Relaxed surfaces of Pt2SbSn (Pmmn)

Miller indices refer to the conventional cell with roughly a = 4.2 Å, b = 5.5 Å, c = 7.2 Å. A slab's termination, or an adsorbate's site, needn't be the most stable one. Unless it was free, the lattice is the bulk crystal's, which may come from another functional.

A (001) slab with H added as an adsorbate (HPt8Sb4Sn4), relaxed in RPBE with the first 8 atoms held:
17
Lattice="4.2291 5.576 0 -4.2291 5.576 0 0 0 20.3558" pbc="T T F"
Sb 1.057 1.394 6.052
Sb 1.057 6.97 6.052
Pt -1.057 2.774 7.227
Pt -1.057 5.59 7.227
Pt 3.172 5.59 7.227
Pt -1.057 8.35 7.227
Sn -3.172 4.182 8.205
Sn 1.057 4.182 8.205
Sn -1.034 1.394 9.634
Sn -1.081 6.97 9.634
Pt 1.057 2.82 10.645
Pt -3.172 5.544 10.645
Pt 1.057 5.565 10.731
Pt 1.057 8.375 10.731
H 1.057 6.97 11.806
Sb -1.057 4.182 11.887
Sb 3.172 4.182 11.887

A (001) slab with H added as an adsorbate (HPt8Sb4Sn4), relaxed in RPBE with the first 8 atoms held:
17
Lattice="4.2291 5.576 0 -4.2291 5.576 0 0 0 20.3558" pbc="T T F"
Sb 1.057 1.394 6.052
Sb 1.057 6.97 6.052
Pt -1.057 2.774 7.227
Pt -1.057 5.59 7.227
Pt 3.172 5.59 7.227
Pt -1.057 8.35 7.227
Sn -3.172 4.182 8.205
Sn 1.057 4.182 8.205
Sn -1.057 1.417 9.624
Sn -1.057 6.947 9.624
Pt 1.033 2.784 10.666
Pt -3.148 5.58 10.666
Pt 1.033 5.58 10.666
Pt 1.081 8.36 10.666
Sb 3.172 4.182 11.687
Sb -1.057 4.182 11.815
H 3.172 4.182 13.423
